Relaxed crystal structures

CeZr7O16 (I-4m2), relaxed in r2SCAN:
{"group": "I-4m2", "cell": {"a": 7.27, "c": 10.505}, "sites": [["Ce", "2a", 0, 0, 0], ["Zr", "2b", 0, 0, 0.5], ["Zr", "4f", 0, 0.5, 0.0039], ["Zr", "8h", 0.2525, 0.7525, 0.25], ["O", "8i", 0.268, 0, 0.108], ["O", "8i", 0.23, 0, 0.3487], ["O", "8i", 0.2562, 0, 0.5981], ["O", "8i", 0.2473, 0, 0.8487]]}

CeZr7O16 (P-4m2), relaxed in r2SCAN:
{"group": "P-4m2", "cell": {"a": 4.043, "c": 21.673}, "sites": [["Ce", "1a", 0, 0, 0], ["Zr", "2g", 0, 0.5, 0.1335], ["Zr", "2f", 0.5, 0.5, 0.2555], ["Zr", "2g", 0, 0.5, 0.6223], ["Zr", "1d", 0, 0, 0.5], ["O", "2g", 0, 0.5, 0.0342], ["O", "2e", 0, 0, 0.1099], ["O", "2f", 0.5, 0.5, 0.1564], ["O", "2g", 0, 0.5, 0.2323], ["O", "2g", 0, 0.5, 0.7213], ["O", "2f", 0.5, 0.5, 0.3545], ["O", "2e", 0, 0, 0.401], ["O", "2g", 0, 0.5, 0.5232]]}

CeHf7O16 (P2), relaxed in r2SCAN:
{"group": "P2", "cell": {"a": 4.975, "b": 11.518, "c": 5.264, "beta": 89.11}, "sites": [["Ce", "1a", 0, 0.0993, 0], ["Hf", "1d", 0.5, 0.1665, 0.5], ["Hf", "1b", 0, 0.4132, 0.5], ["Hf", "1c", 0.5, 0.3487, 0], ["Hf", "1a", 0, 0.5929, 0], ["Hf", "1d", 0.5, 0.6618, 0.5], ["Hf", "1b", 0, 0.9074, 0.5], ["Hf", "1c", 0.5, 0.8368, 0], ["O", "2e", 0.2915, 0.2102, 0.1863], ["O", "2e", 0.2318, 0.0516, 0.6506], ["O", "2e", 0.7375, 0.3063, 0.3153], ["O", "2e", 0.7767, 0.4527, 0.8253], ["O", "2e", 0.2762, 0.6963, 0.1757], ["O", "2e", 0.2261, 0.5546, 0.6735], ["O", "2e", 0.7261, 0.8024, 0.3239], ["O", "2e", 0.7721, 0.9427, 0.8249]]}

CeHf7O16 (C2), relaxed in r2SCAN:
{"group": "C2", "cell": {"a": 9.951, "b": 11.48, "c": 7.18, "beta": 132.82}, "sites": [["Ce", "2a", 0, 0.0985, 0], ["Hf", "2a", 0, 0.5922, 0], ["Hf", "2b", 0, 0.1635, 0.5], ["Hf", "2b", 0, 0.6602, 0.5], ["Hf", "4c", 0.2462, 0.4084, 0.4875], ["Hf", "4c", 0.2556, 0.3415, 0.0022], ["O", "4c", 0.2401, 0.2077, 0.1924], ["O", "4c", 0.4467, 0.0544, 0.6717], ["O", "4c", 0.528, 0.3049, 0.3221], ["O", "4c", 0.8071, 0.4482, 0.8388], ["O", "4c", 0.2259, 0.6962, 0.1729], ["O", "4c", 0.4442, 0.5476, 0.6533], ["O", "4c", 0.5223, 0.7994, 0.3131], ["O", "4c", 0.7893, 0.946, 0.8089]]}

CeHf7O16 (P1), relaxed in r2SCAN:
{"group": "P1", "cell": {"a": 6.838, "b": 7.333, "c": 7.372, "alpha": 90.38, "beta": 116.59, "gamma": 116.49}, "sites": [["Ce", "1a", 0.0003, 0.0002, 0.0005], ["Hf", "1a", 0.4172, 0.8939, 0.9697], ["Hf", "1a", 0.4199, 0.4064, 0.479], ["Hf", "1a", 0.4953, 0.9675, 0.5366], ["Hf", "1a", 0.502, 0.4678, 0.0422], ["Hf", "1a", 0.9129, 0.9426, 0.433], ["Hf", "1a", 0.9136, 0.4342, 0.9307], ["Hf", "1a", 0.9977, 0.5081, 0.4989], ["O", "1a", 0.0562, 0.2605, 0.4581], ["O", "1a", 0.0678, 0.7481, 0.9573], ["O", "1a", 0.1783, 0.8424, 0.6193], ["O", "1a", 0.1962, 0.3609, 0.1266], ["O", "1a", 0.232, 0.5549, 0.8428], ["O", "1a", 0.236, 0.068, 0.3662], ["O", "1a", 0.3604, 0.6528, 0.5127], ["O", "1a", 0.3684, 0.1516, 1.0011], ["O", "1a", 0.5519, 0.9374, 0.288], ["O", "1a", 0.5674, 0.4452, 0.7949], ["O", "1a", 0.673, 0.0904, 0.8709], ["O", "1a", 0.6853, 0.5873, 0.38], ["O", "1a", 0.7161, 0.813, 0.1025], ["O", "1a", 0.7313, 0.3208, 0.5957], ["O", "1a", 0.85, 0.9809, 0.6679], ["O", "1a", 0.8628, 0.4833, 0.1813]]}

CeHf7O16 (P-42m), relaxed in r2SCAN:
{"group": "P-42m", "cell": {"a": 5.695, "c": 10.699}, "sites": [["Ce", "1a", 0, 0, 0], ["Hf", "1d", 0.5, 0.5, 0], ["Hf", "4n", 0.2525, 0.2525, 0.2565], ["Hf", "2f", 0.5, 0, 0.5], ["O", "2g", 0, 0, 0.2142], ["O", "2h", 0.5, 0.5, 0.2072], ["O", "4n", 0.2598, 0.2598, 0.0577], ["O", "4n", 0.2513, 0.2513, 0.4547], ["O", "4m", 0, 0.5, 0.6985]]}

CeZr7O16 (P-42m), relaxed in r2SCAN:
{"group": "P-42m", "cell": {"a": 5.722, "c": 10.829}, "sites": [["Ce", "1a", 0, 0, 0], ["Zr", "1d", 0.5, 0.5, 0], ["Zr", "4n", 0.2525, 0.2525, 0.2559], ["Zr", "2f", 0.5, 0, 0.5], ["O", "2g", 0, 0, 0.2118], ["O", "2h", 0.5, 0.5, 0.2063], ["O", "4n", 0.2591, 0.2591, 0.0573], ["O", "4n", 0.2512, 0.2512, 0.4537], ["O", "4m", 0, 0.5, 0.6981]]}
